Relaxed structures from a DFT study of Ta substituting for Si at the (011) twin boundary in C54 TiSi2

They can include metastable forms and reference structures, such as a clean host or a free molecule. Learned potentials proposed many of the starting structures, and made any amorphous part.

A periodic cell (63 Si, 1 Ta and 32 Ti atoms), relaxed in r2SCAN:
96
Lattice="9.5577 0 0 4.7789 8.228 8.5215 4.7789 -8.228 8.5215" pbc="T T T"
Ti 2.378 -0.002 0.002
Si 3.586 -0.71 2.13
Si 8.361 -0.703 2.11
Si 1.193 0.74 2.125
Si 5.97 0.732 2.132
Ti 3.578 2.064 2.147
Si 4.794 -2.774 4.241
Si 9.555 -2.723 4.192
Si 7.174 -1.327 4.236
Ti 9.557 0.023 4.249
Si 11.919 -1.384 4.272
Ti 4.772 0.006 4.262
Si 7.172 1.342 4.262
Si 11.943 1.336 4.261
Si 4.773 2.777 4.275
Si 9.55 2.785 4.259
Ti 7.172 4.125 4.275
Ti 11.939 4.115 4.271
Si 3.581 -4.84 6.339
Ti 5.971 -6.156 6.388
Si 8.367 -4.838 6.438
Ta 10.757 -3.552 6.391
Si 5.973 -3.4 6.39
Ti 3.612 -2.055 6.408
Ti 8.333 -2.056 6.37
Si 10.749 -0.773 6.389
Si 5.974 -0.737 6.389
Si 8.37 0.713 6.39
Si 13.132 0.713 6.391
Ti 5.972 2.05 6.388
Ti 10.751 2.042 6.389
Si 8.364 3.395 6.388
Si 13.138 3.395 6.39
Si 5.972 4.833 6.39
Si 10.752 4.827 6.39
Ti 8.363 6.167 6.389
Ti 13.137 6.166 6.388
Ti 11.939 -8.2 8.512
Si 4.777 -6.899 8.518
Si 9.532 -6.912 8.548
Si 7.149 -5.449 8.539
Si 11.888 -5.391 8.493
Ti 14.324 -4.113 8.526
Si 7.15 -2.774 8.536
Si 9.58 -1.386 8.508
Si 14.328 -1.327 8.544
Ti 7.172 0.006 8.519
Ti 11.946 0.022 8.531
Si 9.558 1.337 8.516
Si 14.331 1.342 8.516
Si 7.17 2.777 8.505
Si 11.95 2.784 8.521
Ti 4.772 4.125 8.506
Ti 9.563 4.115 8.509
Si 7.168 5.447 8.5
Si 11.94 5.458 8.509
Si 9.551 6.895 8.515
Si 14.326 6.904 8.505
Ti 9.507 -4.107 8.63
Si 11.949 -2.721 8.589
Ti 13.128 -6.152 10.634
Si 8.36 -0.709 10.648
Si 5.973 0.731 10.647
Ti 8.365 2.063 10.63
Si 5.966 3.405 10.61
Si 10.763 3.409 10.64
Si 13.146 4.848 10.639
Si 8.386 4.866 10.601
Ti 5.984 6.192 10.607
Ti 10.761 6.183 10.637
Si 10.757 -4.823 10.69
Si 15.519 -4.82 10.658
Si 8.336 -3.362 10.699
Si 13.133 -3.38 10.662
Ti 10.738 -2.035 10.692
Ti 15.519 -2.045 10.662
Si 13.143 -0.702 10.668
Si 10.75 0.739 10.653
Ti 13.152 2.077 10.664
Ti 7.216 4.12 12.67
Si 9.555 -2.781 12.8
Si 14.342 -2.77 12.79
Si 7.171 -1.334 12.785
Si 11.953 -1.325 12.796
Ti 9.567 -0.002 12.777
Ti 14.342 0.029 12.791
Si 7.192 1.316 12.752
Si 11.946 1.33 12.781
Si 9.574 2.778 12.759
Si 14.391 2.836 12.807
Ti 11.957 4.114 12.776
Si 15.531 -0.752 14.911
Si 10.75 -0.72 14.91
Si 8.379 0.729 14.903
Si 13.123 0.729 14.919
Ti 15.53 1.945 14.909

A periodic cell (127 Si, 1 Ta and 64 Ti atoms), relaxed in r2SCAN with the first 40 atoms held:
192
Lattice="9.5577 5.9227 0 -9.5577 5.9227 0 0 0 23.9105" pbc="T T T"
Ti -0.637 1.711 0
Ti -4.143 4.672 0
Ti 0.637 4.673 0
Ti 5.416 4.672 0
Ti -5.416 7.634 0
Ti -0.637 7.634 0
Ti 4.142 7.634 0
Ti 0.637 10.595 0
Si -3 2.649 1.154
Si 1.779 2.649 1.154
Si -6.558 5.611 1.154
Si -1.779 5.611 1.154
Si 3 5.611 1.154
Si 7.779 5.611 1.154
Si -3 8.572 1.154
Si 1.779 8.572 1.154
Si 0.604 0.649 1.992
Si -5.383 3.61 1.992
Si -0.604 3.61 1.992
Si 4.175 3.611 1.992
Si -4.175 6.572 1.992
Si 0.604 6.572 1.992
Si 5.383 6.572 1.992
Si -0.604 9.533 1.992
Si 0.604 0.649 21.918
Si -5.383 3.61 21.918
Si -0.604 3.61 21.918
Si 4.175 3.611 21.918
Si -4.175 6.572 21.918
Si 0.604 6.572 21.918
Si 5.383 6.572 21.918
Si -0.604 9.533 21.918
Si -3 2.649 22.756
Si 1.779 2.649 22.756
Si -6.558 5.611 22.756
Si -1.779 5.611 22.756
Si 3 5.611 22.756
Si 7.779 5.611 22.756
Si -3 8.572 22.756
Si 1.779 8.572 22.756
Ti -1.775 1.578 3.021
Ti -3.001 4.536 3.02
Ti 1.774 4.538 3.021
Ti 6.558 4.537 3.025
Ti -6.557 7.496 3.025
Ti -1.779 7.499 3.028
Ti 2.998 7.503 3.025
Ti 1.779 10.457 3.025
Si 0.59 2.511 3.973
Si -5.368 5.463 3.973
Si -0.591 5.472 3.976
Si 4.183 5.477 3.961
Si -4.185 8.427 3.971
Si 0.583 8.432 3.98
Si 5.368 8.437 3.97
Si -0.59 11.389 3.974
Si -1.791 3.521 5.011
Si 2.991 3.527 5.002
Si -7.772 6.477 5.018
Si -2.988 6.477 5.017
Si 1.777 6.489 5.012
Si 6.567 6.499 5.005
Si -1.786 9.439 5.021
Si 2.988 9.442 5.018
Ti 5.38 4.461 5.935
Ti -0.595 1.488 5.965
Ti 0.595 4.449 5.971
Ti -4.186 4.45 5.985
Ti -5.379 7.394 5.953
Ti -0.603 7.404 5.985
Ti 4.178 7.405 5.957
Ti 0.6 10.358 5.972
Si -2.99 2.404 6.919
Si 1.789 2.419 6.904
Si -6.568 5.357 6.93
Si -1.795 5.363 6.938
Si 2.98 5.373 6.925
Si 7.784 5.373 6.88
Si 1.791 8.313 6.939
Si -3.026 8.354 6.986
Si 4.153 3.435 7.875
Si 5.353 6.394 7.945
Si 0.601 0.461 7.966
Si -5.378 3.402 7.973
Si -0.589 3.412 7.969
Si -4.187 6.364 7.974
Si 0.578 6.368 7.997
Si -0.583 9.347 7.978
Ti -1.778 1.377 8.914
Ti -2.995 4.309 8.925
Ti 1.775 4.339 8.937
Ti 6.599 4.42 8.865
Ti -6.603 7.299 8.897
Ti -1.758 7.278 8.948
Ti 3.006 7.276 8.934
Ti 1.789 10.265 8.936
Si 4.221 5.187 9.944
Ta -4.22 8.258 9.934
Si 0.605 2.287 9.976
Si -0.614 5.233 9.992
Si -5.346 5.301 9.999
Si 0.591 8.233 9.978
Si 5.372 8.21 9.96
Si -0.606 11.177 9.96
Si -1.789 3.236 10.818
Si 2.992 3.209 10.846
Si -2.984 6.141 10.844
Si -7.782 6.205 10.827
Si 1.767 6.226 10.814
Si 6.566 6.245 10.819
Si -1.83 9.192 10.797
Si 3.002 9.177 10.809
Ti -0.631 1.229 11.974
Ti -4.148 4.145 11.99
Ti 0.643 4.182 11.967
Ti 5.425 4.211 12.006
Ti -5.434 7.073 12.045
Ti 4.142 7.137 11.959
Ti -0.635 7.152 11.976
Ti 0.619 10.107 11.966
Si -1.781 3.251 13.125
Si -7.804 6.207 13.138
Si -3.016 6.181 13.146
Si 1.775 6.213 13.121
Si 6.57 6.229 13.131
Si -1.759 9.195 13.126
Si 2.982 9.161 13.117
Si 3.015 3.253 13.161
Si 0.602 2.294 13.97
Si -5.385 5.212 13.997
Si -0.602 5.248 13.966
Si 4.163 5.264 13.98
Si -4.168 8.207 13.983
Si 0.598 8.211 13.968
Si 5.369 8.204 13.972
Si -0.603 11.179 13.971
Ti -1.779 1.373 15.003
Ti -3.003 4.31 15.011
Ti 1.772 4.331 15.005
Ti 6.556 4.327 15.001
Ti -6.558 7.278 15.006
Ti -1.781 7.295 14.986
Ti 2.992 7.291 15.002
Ti 1.777 10.244 15.002
Si 0.584 6.363 15.95
Si 0.591 0.434 15.951
Si -5.372 3.389 15.958
Si -0.593 3.4 15.951
Si 4.183 3.392 15.953
Si -4.184 6.353 15.951
Si 5.366 6.356 15.955
Si -0.592 9.32 15.95
Si -2.996 2.385 16.994
Si 1.785 2.387 16.992
Si -6.567 5.343 16.997
Si -1.788 5.348 16.993
Si 2.989 5.348 16.994
Si 7.768 5.345 16.993
Si -2.989 8.309 16.989
Si 1.784 8.31 16.995
Ti -0.598 1.463 17.945
Ti -4.183 4.43 17.944
Ti 0.596 4.433 17.941
Ti 5.374 4.429 17.941
Ti -5.376 7.388 17.945
Ti -0.598 7.388 17.948
Ti 4.181 7.386 17.949
Ti 0.594 10.354 17.943
Si -1.787 3.51 18.896
Si 2.991 3.509 18.897
Si -7.771 6.472 18.896
Si -2.992 6.473 18.896
Si 1.786 6.472 18.898
Si 6.565 6.471 18.897
Si -1.788 9.433 18.897
Si 2.992 9.43 18.9
Si 0.589 2.5 19.938
Si -5.37 5.461 19.938
Si -0.591 5.461 19.938
Si 4.188 5.46 19.938
Si -4.189 8.422 19.937
Si 0.589 8.424 19.939
Si 5.37 8.422 19.939
Si -0.591 11.384 19.939
Ti -1.778 1.571 20.887
Ti -3.001 4.53 20.889
Ti 1.778 4.529 20.889
Ti 6.557 4.53 20.889
Ti -6.557 7.494 20.886
Ti -1.778 7.493 20.886
Ti 3.001 7.494 20.887
Ti 1.777 10.453 20.889

A periodic cell (127 Si, 1 Ta and 64 Ti atoms), relaxed in r2SCAN with the first 40 atoms held:
192
Lattice="9.5577 5.9227 0 -9.5577 5.9227 0 0 0 23.9105" pbc="T T T"
Ti -0.637 1.711 0
Ti -4.143 4.672 0
Ti 0.637 4.673 0
Ti 5.416 4.672 0
Ti -5.416 7.634 0
Ti -0.637 7.634 0
Ti 4.142 7.634 0
Ti 0.637 10.595 0
Si -3 2.649 1.154
Si 1.779 2.649 1.154
Si -6.558 5.611 1.154
Si -1.779 5.611 1.154
Si 3 5.611 1.154
Si 7.779 5.611 1.154
Si -3 8.572 1.154
Si 1.779 8.572 1.154
Si 0.604 0.649 1.992
Si -5.383 3.61 1.992
Si -0.604 3.61 1.992
Si 4.175 3.611 1.992
Si -4.175 6.572 1.992
Si 0.604 6.572 1.992
Si 5.383 6.572 1.992
Si -0.604 9.533 1.992
Si 0.604 0.649 21.918
Si -5.383 3.61 21.918
Si -0.604 3.61 21.918
Si 4.175 3.611 21.918
Si -4.175 6.572 21.918
Si 0.604 6.572 21.918
Si 5.383 6.572 21.918
Si -0.604 9.533 21.918
Si -3 2.649 22.756
Si 1.779 2.649 22.756
Si -6.558 5.611 22.756
Si -1.779 5.611 22.756
Si 3 5.611 22.756
Si 7.779 5.611 22.756
Si -3 8.572 22.756
Si 1.779 8.572 22.756
Ti -1.778 1.573 3.019
Ti -3.006 4.534 3.015
Ti 1.776 4.537 3.028
Ti 6.554 4.537 3.023
Ti -6.561 7.497 3.028
Ti -1.781 7.496 3.021
Ti 2.995 7.499 3.027
Ti 1.772 10.454 3.022
Si 0.59 2.502 3.968
Si -5.377 5.463 3.964
Si -0.598 5.468 3.974
Si 4.185 5.471 3.966
Si -4.197 8.433 3.973
Si 0.578 8.427 3.982
Si 5.364 8.435 3.967
Si -0.589 11.39 3.976
Si -1.792 3.509 4.99
Si 2.988 3.52 5.024
Si -7.782 6.472 5.021
Si -3.006 6.473 5.004
Si 1.781 6.48 5.021
Si 6.559 6.493 5.006
Si -1.796 9.447 5.014
Si 2.977 9.448 5.019
Ti -0.594 1.488 5.962
Ti -4.2 4.439 5.963
Ti 0.593 4.432 5.965
Ti 5.37 4.455 5.965
Ti -5.395 7.386 5.958
Ti -0.61 7.403 5.987
Ti 4.172 7.416 5.959
Ti 0.576 10.357 6.001
Si -2.991 2.421 6.908
Si 1.786 2.389 6.922
Si -1.8 5.311 6.876
Si -6.588 5.351 6.94
Si 2.988 5.371 6.925
Si 7.772 5.397 6.904
Si -3.033 8.303 6.862
Si 1.786 8.315 6.922
Si 0.566 0.446 7.976
Si -5.375 3.416 7.985
Si -0.581 3.418 7.966
Si 4.176 3.414 7.955
Si -4.226 6.37 7.97
Si 0.616 6.358 7.965
Si 5.352 6.436 7.952
Si -0.675 9.337 8
Ti 6.504 4.422 8.835
Ti -1.784 7.164 8.772
Ti -1.794 1.421 8.909
Ti 1.795 4.324 8.918
Ti -3.002 4.359 8.936
Ti -6.554 7.311 8.937
Ti 2.977 7.311 8.945
Ti 1.758 10.25 8.937
Si 4.193 5.272 9.947
Si -4.163 8.256 9.921
Si -0.591 11.287 9.946
Si 0.6 2.314 9.962
Si -0.571 5.215 9.965
Si -5.386 5.264 9.968
Si 0.642 8.106 9.977
Si 5.396 8.213 9.972
Ta -1.698 9.054 10.63
Si -1.784 3.266 10.815
Si 3.025 3.276 10.81
Si 6.637 6.149 10.803
Si -7.793 6.236 10.798
Si 1.821 6.163 10.834
Si -2.916 6.281 10.818
Si 3.007 9.195 10.819
Ti -0.627 1.257 11.976
Ti -4.129 4.223 11.954
Ti 0.644 4.174 11.984
Ti 5.426 4.183 11.982
Ti -0.599 7.074 12.049
Ti 4.157 7.15 11.968
Ti -5.391 7.162 11.964
Ti 0.62 10.141 11.974
Si -1.778 3.267 13.122
Si 3.012 3.256 13.125
Si -7.774 6.221 13.12
Si -2.986 6.232 13.138
Si 1.804 6.207 13.142
Si 6.56 6.222 13.122
Si -1.778 9.178 13.116
Si 3.012 9.174 13.126
Si 0.612 2.292 13.976
Si -0.583 5.23 14.006
Si -5.375 5.258 13.957
Si 4.186 5.255 13.974
Si -4.162 8.221 13.979
Si 0.621 8.218 13.996
Si 5.395 8.226 13.955
Si -0.6 11.183 13.986
Ti -1.772 1.382 14.998
Ti -2.989 4.332 15.006
Ti 1.794 4.323 15.007
Ti 6.57 4.336 15.008
Ti -6.547 7.294 14.992
Ti -1.761 7.285 15.021
Ti 3.015 7.301 15.002
Ti 1.792 10.257 15.003
Si -5.358 3.408 15.948
Si -4.179 6.367 15.948
Si 5.381 6.37 15.949
Si 0.596 0.438 15.951
Si -0.58 3.398 15.96
Si 4.201 3.398 15.951
Si 0.613 6.362 15.956
Si -0.579 9.326 15.957
Si -2.983 2.395 16.992
Si 1.798 2.389 16.991
Si -6.558 5.351 16.995
Si -1.777 5.352 16.998
Si 3.003 5.351 16.994
Si 7.78 5.357 16.994
Si -2.985 8.315 16.992
Si 1.8 8.318 16.996
Ti -0.587 1.469 17.948
Ti -4.175 4.437 17.943
Ti 0.607 4.432 17.948
Ti 5.385 4.437 17.942
Ti -5.368 7.391 17.947
Ti -0.588 7.393 17.946
Ti 4.191 7.394 17.946
Ti 0.606 10.359 17.947
Si -1.779 3.51 18.901
Si 3 3.511 18.898
Si -7.763 6.477 18.896
Si -2.985 6.476 18.897
Si 1.795 6.476 18.895
Si 6.573 6.477 18.895
Si -1.779 9.436 18.898
Si 2.999 9.435 18.901
Si 0.596 2.501 19.941
Si -5.364 5.465 19.938
Si -0.586 5.465 19.937
Si 4.194 5.465 19.936
Si -4.184 8.428 19.937
Si 0.595 8.425 19.939
Si 5.374 8.425 19.94
Si -0.586 11.388 19.938
Ti -1.774 1.572 20.888
Ti -2.998 4.531 20.888
Ti 1.782 4.532 20.887
Ti 6.56 4.532 20.887
Ti -6.553 7.495 20.887
Ti -1.774 7.495 20.888
Ti 3.005 7.495 20.887
Ti 1.781 10.455 20.889

A slab (127 Si, 1 Ta and 64 Ti atoms), relaxed in r2SCAN with the first 40 atoms held:
192
Lattice="9.5577 5.9227 0 -9.5577 5.9227 0 0 0 36.36" pbc="T T F"
Si 0.636 0.672 14.702
Si -5.349 3.63 14.705
Si -0.57 3.63 14.705
Si 4.209 3.63 14.705
Si -4.143 6.595 14.702
Si 0.636 6.595 14.702
Si 5.415 6.595 14.702
Si -0.57 9.553 14.705
Si -2.964 2.669 15.547
Si 1.815 2.669 15.547
Si -6.527 5.633 15.548
Si -1.748 5.633 15.548
Si 3.031 5.633 15.548
Si 7.81 5.633 15.548
Si -2.964 8.592 15.547
Si 1.815 8.592 15.547
Ti -0.604 1.732 16.701
Ti -4.108 4.691 16.7
Ti 0.671 4.692 16.7
Ti 5.45 4.691 16.7
Ti -5.383 7.656 16.701
Ti -0.604 7.655 16.701
Ti 4.175 7.655 16.701
Ti 0.671 10.614 16.7
Si -2.963 2.673 17.856
Si 1.816 2.673 17.856
Si -6.526 5.635 17.856
Si -1.747 5.635 17.856
Si 3.032 5.635 17.856
Si 7.811 5.635 17.856
Si -2.963 8.596 17.856
Si 1.816 8.596 17.856
Si 0.637 0.671 18.694
Si -5.348 3.632 18.695
Si -0.569 3.632 18.695
Si 4.21 3.632 18.695
Si -4.142 6.594 18.694
Si 0.637 6.594 18.694
Si 5.416 6.594 18.694
Si -0.569 9.555 18.695
Si -0.214 3.078 6.499
Si 4.565 3.078 6.499
Si -0.213 9 6.498
Si 4.565 9.001 6.499
Si -5.43 5.34 6.906
Si -0.651 5.34 6.906
Si 4.128 5.34 6.906
Si -0.651 11.262 6.906
Ti -2.95 4.286 7.747
Ti 1.828 4.286 7.747
Ti 6.607 4.286 7.747
Ti 1.829 10.208 7.747
Ti -1.768 1.413 7.801
Ti -6.547 7.336 7.801
Ti -1.768 7.336 7.801
Ti 3.011 7.336 7.801
Si -8.889 6.335 8.735
Si -4.111 6.335 8.734
Si 0.668 6.335 8.734
Si 5.447 6.335 8.734
Si -5.333 3.397 8.818
Si -0.554 3.397 8.818
Si 4.225 3.397 8.818
Si -0.554 9.32 8.818
Si -2.967 2.441 9.727
Si 1.812 2.441 9.727
Si -6.502 5.354 9.726
Si -1.723 5.354 9.726
Si 3.056 5.354 9.726
Si 7.835 5.354 9.726
Si -2.967 8.363 9.727
Si 1.812 8.363 9.727
Ti -0.564 1.477 10.704
Ti -4.131 4.471 10.728
Ti 0.648 4.471 10.729
Ti 5.426 4.471 10.728
Ti -5.343 7.4 10.704
Ti -0.564 7.4 10.703
Ti 4.215 7.4 10.704
Ti 0.648 10.394 10.728
Si -1.753 3.527 11.686
Si 3.026 3.527 11.686
Si -7.726 6.507 11.668
Si -2.947 6.507 11.669
Si 1.831 6.507 11.668
Si 6.61 6.507 11.668
Si -1.753 9.45 11.686
Si 3.026 9.45 11.686
Si 0.622 2.517 12.719
Si -5.333 5.481 12.723
Si -0.554 5.48 12.723
Si 4.224 5.48 12.723
Si -4.157 8.44 12.719
Si 0.621 8.44 12.719
Si 5.4 8.44 12.719
Si -0.554 11.403 12.723
Ti -1.749 1.593 13.67
Ti -2.965 4.553 13.672
Ti 1.814 4.554 13.672
Ti 6.593 4.553 13.672
Ti -6.528 7.516 13.671
Ti -1.749 7.516 13.671
Ti 3.03 7.516 13.671
Ti 1.814 10.476 13.672
Ti -1.744 1.594 19.726
Ti -2.967 4.556 19.73
Ti 1.811 4.555 19.726
Ti 6.593 4.558 19.729
Ti -6.524 7.519 19.732
Ti -1.745 7.519 19.73
Ti 3.035 7.516 19.727
Ti 1.814 10.479 19.728
Si 0.622 2.527 20.684
Si -5.334 5.488 20.683
Si -0.559 5.485 20.679
Si 4.222 5.486 20.679
Si 5.402 8.447 20.681
Si -4.153 8.456 20.682
Si 0.622 8.45 20.682
Si -0.552 11.414 20.684
Si -1.754 3.53 21.721
Si 3.014 3.54 21.725
Si -7.741 6.501 21.722
Si -2.958 6.5 21.723
Si 1.816 6.487 21.715
Si 6.604 6.502 21.722
Si -1.752 9.472 21.727
Si 3.023 9.459 21.72
Ti -0.558 1.496 22.69
Ti 0.623 4.446 22.675
Ti -4.145 4.46 22.68
Ti 5.405 4.473 22.686
Ti -5.342 7.431 22.671
Ti -0.566 7.416 22.675
Ti 4.21 7.418 22.677
Ti 0.626 10.386 22.692
Si -2.938 2.42 23.642
Si 1.823 2.418 23.64
Si -6.527 5.396 23.625
Si -1.746 5.36 23.632
Si 3.004 5.376 23.64
Si 7.795 5.396 23.646
Si 1.809 8.328 23.609
Si -2.951 8.364 23.625
Si 0.636 0.477 24.718
Si -5.331 3.426 24.666
Si -0.536 3.43 24.715
Si 4.213 3.442 24.679
Si 0.631 6.348 24.652
Si -4.139 6.416 24.653
Si 5.4 6.395 24.667
Si -0.6 9.377 24.69
Ti -2.97 4.353 25.636
Ti -6.523 7.34 25.642
Ti -1.758 7.309 25.613
Ti 3.011 7.335 25.621
Ti 1.791 10.226 25.566
Ti -1.729 1.392 25.671
Ti 1.825 4.316 25.67
Ti 6.598 4.384 25.653
Si -5.329 5.321 26.536
Si 0.593 8.175 26.543
Si -0.57 5.269 26.632
Si 4.195 5.331 26.621
Si 5.447 8.246 26.632
Si -4.131 8.258 26.625
Si 0.788 2.173 26.754
Si -0.437 11.222 26.771
Si -2.963 6.274 27.51
Si 3.034 9.197 27.453
Si -1.721 3.313 27.61
Si 1.804 6.263 27.561
Si 6.605 6.278 27.565
Si -1.78 9.191 27.568
Si 3.052 3.307 27.711
Ta -7.449 5.779 28.002
Ti -0.638 7.165 28.548
Ti -0.648 1.279 28.646
Ti -4.302 4.323 28.589
Ti 0.668 4.269 28.611
Ti 5.35 4.347 28.618
Ti -5.209 7.217 28.699
Ti 4.245 7.284 28.671
Ti 0.534 9.729 28.716
Si 1.695 2.014 29.299
Si -2.99 2.472 29.507
Si -3.001 8.312 29.527
Si 2.855 5.291 29.563
Si 1.746 7.495 29.713
Si -2.683 6.016 29.844
Si 2.955 9.683 29.753
Si 6.755 6.136 29.91

A slab (128 Si and 64 Ti atoms), relaxed in r2SCAN with the first 40 atoms held:
192
Lattice="9.5577 5.9227 0 -9.5577 5.9227 0 0 0 36.36" pbc="T T F"
Si 0.636 0.672 14.702
Si -5.349 3.63 14.705
Si -0.57 3.63 14.705
Si 4.209 3.63 14.705
Si -4.143 6.595 14.702
Si 0.636 6.595 14.702
Si 5.415 6.595 14.702
Si -0.57 9.553 14.705
Si -2.964 2.669 15.547
Si 1.815 2.669 15.547
Si -6.527 5.633 15.548
Si -1.748 5.633 15.548
Si 3.031 5.633 15.548
Si 7.81 5.633 15.548
Si -2.964 8.592 15.547
Si 1.815 8.592 15.547
Ti -0.604 1.732 16.701
Ti -4.108 4.691 16.7
Ti 0.671 4.692 16.7
Ti 5.45 4.691 16.7
Ti -5.383 7.656 16.701
Ti -0.604 7.655 16.701
Ti 4.175 7.655 16.701
Ti 0.671 10.614 16.7
Si -2.963 2.673 17.856
Si 1.816 2.673 17.856
Si -6.526 5.635 17.856
Si -1.747 5.635 17.856
Si 3.032 5.635 17.856
Si 7.811 5.635 17.856
Si -2.963 8.596 17.856
Si 1.816 8.596 17.856
Si 0.637 0.671 18.694
Si -5.348 3.632 18.695
Si -0.569 3.632 18.695
Si 4.21 3.632 18.695
Si -4.142 6.594 18.694
Si 0.637 6.594 18.694
Si 5.416 6.594 18.694
Si -0.569 9.555 18.695
Si -0.214 3.078 6.498
Si 4.566 3.077 6.498
Si -0.213 9 6.499
Si 4.565 9.001 6.498
Si -5.429 5.34 6.906
Si -0.651 5.34 6.906
Si 4.128 5.34 6.906
Si -0.65 11.262 6.906
Ti -2.95 4.285 7.746
Ti 1.829 4.285 7.747
Ti 6.608 4.285 7.747
Ti 1.829 10.208 7.747
Ti -1.767 1.413 7.801
Ti -6.546 7.336 7.801
Ti -1.767 7.336 7.801
Ti 3.012 7.336 7.801
Si -8.889 6.335 8.734
Si -4.11 6.335 8.734
Si 0.668 6.334 8.734
Si 5.447 6.335 8.734
Si -5.332 3.396 8.818
Si -0.554 3.396 8.818
Si 4.225 3.396 8.818
Si -0.553 9.319 8.818
Si -2.966 2.44 9.727
Si 1.813 2.44 9.727
Si -6.502 5.354 9.726
Si -1.723 5.354 9.725
Si 3.056 5.354 9.725
Si 7.835 5.354 9.726
Si -2.966 8.363 9.727
Si 1.813 8.363 9.727
Ti -0.564 1.477 10.703
Ti -4.131 4.471 10.728
Ti 0.648 4.471 10.728
Ti 5.427 4.471 10.728
Ti -5.343 7.4 10.703
Ti -0.564 7.4 10.703
Ti 4.215 7.4 10.703
Ti 0.648 10.393 10.728
Si -1.752 3.527 11.686
Si 3.027 3.527 11.686
Si -7.726 6.507 11.668
Si -2.947 6.507 11.668
Si 1.832 6.507 11.668
Si 6.61 6.507 11.668
Si -1.752 9.449 11.686
Si 3.027 9.449 11.686
Si 0.622 2.517 12.719
Si -5.333 5.481 12.723
Si -0.554 5.48 12.723
Si 4.225 5.48 12.723
Si -4.157 8.44 12.719
Si 0.622 8.44 12.719
Si 5.401 8.44 12.719
Si -0.554 11.403 12.723
Ti -1.749 1.593 13.67
Ti -2.965 4.554 13.672
Ti 1.814 4.554 13.672
Ti 6.593 4.553 13.672
Ti -6.528 7.516 13.671
Ti -1.749 7.516 13.671
Ti 3.03 7.515 13.671
Ti 1.814 10.476 13.672
Ti -1.745 1.595 19.727
Ti -2.965 4.558 19.727
Ti 1.814 4.556 19.728
Ti 6.591 4.555 19.729
Ti -6.523 7.518 19.73
Ti -1.746 7.519 19.728
Ti 3.034 7.519 19.73
Ti 1.813 10.479 19.728
Si 0.623 2.528 20.68
Si -5.333 5.489 20.684
Si -0.554 5.492 20.683
Si 4.224 5.489 20.683
Si -4.155 8.448 20.685
Si 0.622 8.45 20.681
Si 5.404 8.452 20.684
Si -0.556 11.411 20.679
Si -1.753 3.542 21.719
Si 3.023 3.536 21.725
Si -7.734 6.501 21.724
Si -2.953 6.504 21.725
Si 1.822 6.502 21.729
Si 6.599 6.498 21.721
Si -1.757 9.463 21.726
Si 3.022 9.465 21.725
Ti -0.566 1.498 22.675
Ti -4.15 4.467 22.686
Ti 0.634 4.457 22.676
Ti 5.409 4.454 22.679
Ti -5.34 7.422 22.689
Ti -0.559 7.419 22.683
Ti 4.214 7.419 22.674
Ti 0.627 10.385 22.676
Si -2.959 2.422 23.627
Si 1.827 2.42 23.642
Si -6.541 5.391 23.645
Si -1.747 5.382 23.634
Si 3.025 5.373 23.639
Si 7.798 5.382 23.641
Si -2.952 8.345 23.642
Si 1.816 8.342 23.631
Si 0.62 0.462 24.663
Si -5.349 3.412 24.651
Si -0.543 3.433 24.673
Si 4.226 3.428 24.695
Si -4.152 6.392 24.685
Si 0.632 6.366 24.673
Si 5.4 6.373 24.663
Si -0.567 9.352 24.668
Ti -1.743 1.412 25.612
Ti -2.955 4.355 25.623
Ti -1.748 7.327 25.641
Ti 3.01 7.32 25.63
Ti 1.806 10.302 25.649
Ti 1.843 4.337 25.655
Ti 6.598 4.363 25.663
Ti -6.529 7.325 25.657
Si 0.651 2.317 26.606
Si -0.569 5.289 26.639
Si 4.195 5.297 26.619
Si 5.41 8.243 26.578
Si 0.624 8.258 26.614
Si -0.564 11.232 26.633
Si -5.327 5.301 26.672
Si -4.135 8.249 26.694
Si -2.953 6.22 27.53
Si 6.591 6.311 27.483
Si 3.072 9.236 27.461
Si -1.706 3.322 27.564
Si -7.791 6.316 27.641
Si 1.768 6.269 27.589
Si 3.058 3.312 27.744
Si -1.759 9.261 27.663
Ti -0.598 1.32 28.579
Ti -4.066 4.12 28.579
Ti 0.648 4.165 28.555
Ti -0.622 7.237 28.59
Ti 4.169 7.23 28.601
Ti 0.665 10.137 28.626
Ti 5.41 4.4 28.662
Ti -5.331 7.103 28.686
Si 1.909 2.049 29.485
Si 2.771 5.279 29.532
Si -3.059 8.239 29.473
Si 7.891 4.918 29.606
Si 1.732 7.681 29.657
Si -2.666 5.972 29.842
Si 6.505 6.799 29.766
Si 3.148 9.573 29.765
